Relaxed point defects in Pd3Te2 (Ibam)

Each is one defect in a periodic cell, named by the atoms that it adds and removes. Nearby atoms may have rearranged, and its site needn't be the most stable one. Unless it was free, the lattice is the bulk crystal's, which may come from another functional.

One interstitial H atom (HPd24Te16), relaxed in r2SCAN with the lattice free:
41
Lattice="6.3711 -0.0022 5.4474 0.152 10.9241 -5.6431 -0.6349 -21.8361 22.5969" pbc="T T T"
Te 1.756 9.301 -2.822
Te 4.889 9.288 -0.154
Pd 1.082 4.189 -0.104
Pd 3.207 5.478 1.348
Pd -0.018 -0.05 1.421
Pd 5.401 4.199 2.729
Te 1.522 3.907 2.755
Pd 2.104 1.197 2.929
Pd -0.098 -0.119 4.259
Te 1.434 -3.9 5.561
Pd 4.061 1.205 5.625
Te 4.806 3.923 5.567
Pd 2.122 -1.208 5.761
Pd 4.006 -1.194 8.227
Pd 0.762 -4.242 8.378
Te 4.698 -3.889 8.38
Te 1.395 -1.583 8.443
Pd 3.008 -5.456 9.81
Pd 0.656 -6.652 11.184
Te 4.548 -1.65 11.151
Te 1.292 -9.332 11.289
Pd 5.196 -4.281 11.323
Pd 2.895 -5.502 12.642
Te 4.616 -9.277 13.886
Pd 1.976 -9.73 13.964
Te 1.195 -7.067 14.091
Pd 5.155 -6.603 14.148
Pd -0.36 -10.934 15.569
Pd 3.711 -9.885 16.304
Te 1.129 -14.828 16.869
Te 4.418 -7.023 16.896
Pd 1.792 -12.179 17
H 4.772 -9.688 17.622
Pd 5.909 -10.847 18.205
Pd 0.456 -15.211 19.62
Pd 3.736 -12.121 19.627
Te 4.36 -14.806 19.677
Pd 2.664 -16.366 21.108
Pd 4.884 -15.208 22.585
Te 1.092 -20.31 22.681
Te 4.082 -20.259 25.595
